Relaxed structures: P63/mmc Ti(0001) on I41/a CaWO4(101)

13 cells of Ti(0001) on 3 of CaWO4(101), with [1-100] along [010]; the film is strained by +2.9% and −2.3% in the plane and −0.6% along its normal. The learned potential PET-MAD placed the film on the substrate, for up to three pairs of terminations. DFT then relaxed up to 6 Å on each side of the interface, with the rest of the substrate held and the rest of the film rigid, and the same atoms of each slab alone.

The interface (Ca24O96Ti65W24), relaxed in r2SCAN+rVV10:
209
Lattice="5.2217 0 0 -2.6108 18.6153 0 0 0 43.2" pbc="T T F"
O 1.53 5.567 7.439
O -1.081 11.772 7.439
O 1.53 17.977 7.439
Ca 2.673 1.134 7.86
O 3.264 3.325 7.869
Ca 0.062 7.339 7.86
O 0.653 9.53 7.869
Ca 2.673 13.544 7.86
O -1.957 15.735 7.869
O 0.736 2.44 8.359
O 3.347 8.645 8.359
O 0.736 14.85 8.359
W 2.572 4.766 8.628
W -0.039 10.971 8.628
W 2.572 17.176 8.628
O 3.961 5.862 8.967
O 1.35 12.068 8.967
O -1.261 18.273 8.967
O 3.99 0.955 9.691
O 1.379 7.16 9.691
O -1.232 13.366 9.691
W 0.024 2.209 9.957
W 2.635 8.414 9.957
W 0.024 14.62 9.957
O 1.718 4.371 10.177
O -0.893 10.576 10.177
O 1.718 16.782 10.177
O 4.38 3.603 10.678
O 1.769 9.808 10.678
O -0.842 16.013 10.678
O 1.319 1.637 11.054
Ca -0.003 5.795 11.12
O 3.93 7.842 11.054
Ca 2.608 12 11.12
O 1.319 14.047 11.054
Ca -0.003 18.205 11.12
Ca 2.609 3.281 12.28
Ca -0.001 9.486 12.28
Ca 2.609 15.691 12.28
O 3.966 1.261 12.356
O 1.355 7.466 12.356
O -1.256 13.671 12.356
O 3.429 5.5 12.76
O 0.818 11.706 12.76
O -1.793 17.911 12.76
O 0.818 4.721 13.121
O 3.429 10.927 13.121
O 0.818 17.132 13.121
W 0 0.712 13.491
W 2.611 6.918 13.491
W 0 13.123 13.491
O 1.26 1.944 13.822
O 3.87 8.149 13.822
O 1.26 14.354 13.822
O 3.962 3.133 14.345
O 1.351 9.338 14.345
O -1.26 15.543 14.345
W 0 4.364 14.675
W 2.611 10.569 14.675
W 0 16.774 14.675
O 4.403 0.355 15.045
O 1.793 6.56 15.045
O -0.818 12.766 15.045
O 4.404 5.781 15.407
O 1.793 11.986 15.407
O -0.818 18.192 15.407
O 1.26 3.821 15.829
O -1.351 10.027 15.829
O 1.26 16.232 15.829
Ca 2.611 1.811 15.86
Ca 0 8.016 15.86
Ca 2.611 14.221 15.86
Ca 2.611 5.463 17.044
Ca 0 11.668 17.044
Ca 2.611 17.873 17.044
O 3.962 3.452 17.075
O 1.351 9.658 17.075
O -1.26 15.863 17.075
O 0.818 1.492 17.497
O 3.429 7.697 17.497
O 0.818 13.903 17.497
O 3.429 0.713 17.858
O 0.818 6.919 17.858
O -1.793 13.124 17.858
W 0 2.909 18.228
W 2.611 9.115 18.228
W 0 15.32 18.228
O 1.26 4.141 18.559
O -1.351 10.346 18.559
O 1.26 16.551 18.559
O 3.962 5.33 19.082
O 1.351 11.535 19.082
O -1.26 17.74 19.082
W 2.611 0.356 19.413
W 0 6.561 19.413
W 2.611 12.766 19.413
O 4.404 2.552 19.782
O 1.793 8.758 19.782
O -0.818 14.963 19.782
O 1.793 1.773 20.144
O -0.818 7.979 20.144
O 1.793 14.184 20.144
Ca 2.601 3.979 20.512
O 1.249 5.986 20.53
O 1.267 18.438 20.519
O -1.404 12.251 20.619
Ca 2.636 16.424 20.559
Ca -0.141 10.216 20.654
Ca 0.009 14.038 21.702
Ca -0.024 1.385 21.778
Ca 2.528 7.553 21.795
O -1.561 18.049 22.019
O 3.777 5.031 22.187
O 1.058 16.2 22.169
O 1.22 3.386 22.261
O 3.5 9.814 22.367
O 0.899 11.282 22.442
O -1.477 15.561 22.689
W -0.331 17.034 22.962
W -0.008 4.349 23.121
O 3.378 0.051 23.181
O 0.851 6.098 23.172
O 1.228 8.801 23.346
O 4.074 2.718 23.394
W 2.187 10.44 23.425
O 0.999 13.885 23.607
O 3.643 7.135 23.657
O 2.904 12.139 23.901
Ca 2.348 17.219 23.939
Ca 2.589 5.276 24.356
W 0.019 7.529 24.37
Ca -0.206 12.214 24.367
W 3.121 1.486 24.537
O 1.26 1.319 24.584
W 2.385 13.894 24.836
O -0.695 17.08 24.83
O 0.434 4.339 25.031
O 1.856 10.341 25.404
O 4.323 0.176 25.526
O -0.75 9.006 25.491
O 1.816 15.798 25.53
O 1.731 7.38 25.567
O 2.972 3.25 25.693
O -0.99 14.246 25.669
Ti 0.959 0.442 26.422
Ti 0.564 5.948 26.505
Ti 1.165 3.147 26.568
Ti 3.443 7.439 26.612
Ti 0.861 17.322 26.641
Ti 3.625 10.291 26.742
Ti 0.789 14.469 26.699
Ti -1.708 15.915 26.702
Ti 0.938 8.876 26.776
Ti 3.671 1.558 26.944
Ti 1.186 11.728 26.898
Ti 3.532 4.444 27.134
Ti -1.571 13.032 27.218
Ti 2.545 17.483 28.894
Ti 2.533 0.088 29.016
Ti 0.095 1.651 29.026
Ti 0.171 4.43 29.047
Ti 2.485 6.049 29.022
Ti -0.12 7.268 28.992
Ti 2.665 8.784 28.995
Ti -0.061 10.244 29.043
Ti -0.051 15.879 28.999
Ti 2.535 14.616 29.072
Ti 2.588 3.005 29.196
Ti 2.601 11.509 29.166
Ti 0.189 13.045 29.158
Ti 0.98 0.186 31.356
Ti 3.591 1.618 31.356
Ti 0.98 3.05 31.356
Ti 3.59 4.482 31.356
Ti 0.98 5.914 31.356
Ti 3.59 7.346 31.356
Ti 0.98 8.777 31.356
Ti 3.59 10.21 31.356
Ti 0.98 11.641 31.356
Ti -1.631 13.073 31.356
Ti 0.98 14.505 31.356
Ti -1.631 15.937 31.356
Ti 0.98 17.369 31.356
Ti 2.584 0.183 33.699
Ti -0.026 1.615 33.699
Ti 2.584 3.046 33.699
Ti -0.026 4.479 33.699
Ti 2.584 5.91 33.699
Ti -0.026 7.342 33.699
Ti 2.584 8.774 33.699
Ti -0.026 10.206 33.699
Ti 2.584 11.638 33.699
Ti -0.026 13.07 33.699
Ti 2.584 14.502 33.699
Ti -0.026 15.934 33.699
Ti 2.584 17.366 33.699
Ti 0.94 0.179 35.865
Ti 3.551 1.611 35.865
Ti 0.94 3.043 35.865
Ti 3.551 4.475 35.865
Ti 0.94 5.907 35.865
Ti 3.551 7.339 35.865
Ti 0.94 8.771 35.865
Ti 3.551 10.203 35.865
Ti 0.94 11.635 35.865
Ti -1.671 13.067 35.865
Ti 0.94 14.499 35.865
Ti -1.671 15.931 35.865
Ti 0.94 17.363 35.865

The strained slab of P63/mmc Ti(0001) alone (Ti65), relaxed in r2SCAN+rVV10:
65
Lattice="5.2217 0 0 -2.6108 18.6153 0 0 0 22.4" pbc="T T F"
Ti 0.947 0.194 6.715
Ti 3.557 1.625 6.708
Ti 0.947 3.058 6.713
Ti 3.559 4.489 6.715
Ti 0.947 5.922 6.71
Ti 3.557 7.354 6.713
Ti 0.946 8.787 6.715
Ti 3.557 10.217 6.71
Ti 0.945 11.649 6.709
Ti -1.665 13.082 6.716
Ti 0.947 14.513 6.713
Ti -1.667 15.944 6.708
Ti 0.947 17.377 6.715
Ti 2.59 0.197 8.859
Ti -0.027 1.628 8.857
Ti 2.588 3.057 8.858
Ti -0.021 4.492 8.858
Ti 2.587 5.923 8.858
Ti -0.023 7.354 8.857
Ti 2.589 8.787 8.858
Ti -0.026 10.22 8.858
Ti 2.584 11.649 8.857
Ti -0.021 13.081 8.858
Ti 2.588 14.517 8.859
Ti -0.027 15.946 8.856
Ti 2.589 17.377 8.858
Ti 0.983 0.194 11.202
Ti 3.594 1.626 11.202
Ti 0.983 3.058 11.202
Ti 3.594 4.49 11.202
Ti 0.983 5.922 11.202
Ti 3.594 7.354 11.202
Ti 0.983 8.786 11.202
Ti 3.594 10.218 11.202
Ti 0.983 11.65 11.202
Ti -1.628 13.082 11.202
Ti 0.983 14.514 11.202
Ti -1.628 15.946 11.202
Ti 0.983 17.378 11.202
Ti 2.588 0.191 13.545
Ti -0.023 1.623 13.545
Ti 2.588 3.055 13.545
Ti -0.023 4.487 13.545
Ti 2.588 5.919 13.545
Ti -0.023 7.351 13.545
Ti 2.588 8.783 13.545
Ti -0.023 10.215 13.545
Ti 2.588 11.647 13.545
Ti -0.023 13.079 13.545
Ti 2.588 14.511 13.545
Ti -0.023 15.942 13.545
Ti 2.588 17.374 13.545
Ti 0.943 0.188 15.71
Ti 3.554 1.62 15.71
Ti 0.943 3.052 15.71
Ti 3.554 4.484 15.71
Ti 0.943 5.916 15.71
Ti 3.554 7.348 15.71
Ti 0.943 8.78 15.71
Ti 3.554 10.211 15.71
Ti 0.944 11.643 15.71
Ti -1.667 13.075 15.71
Ti 0.943 14.507 15.71
Ti -1.667 15.939 15.71
Ti 0.943 17.371 15.71
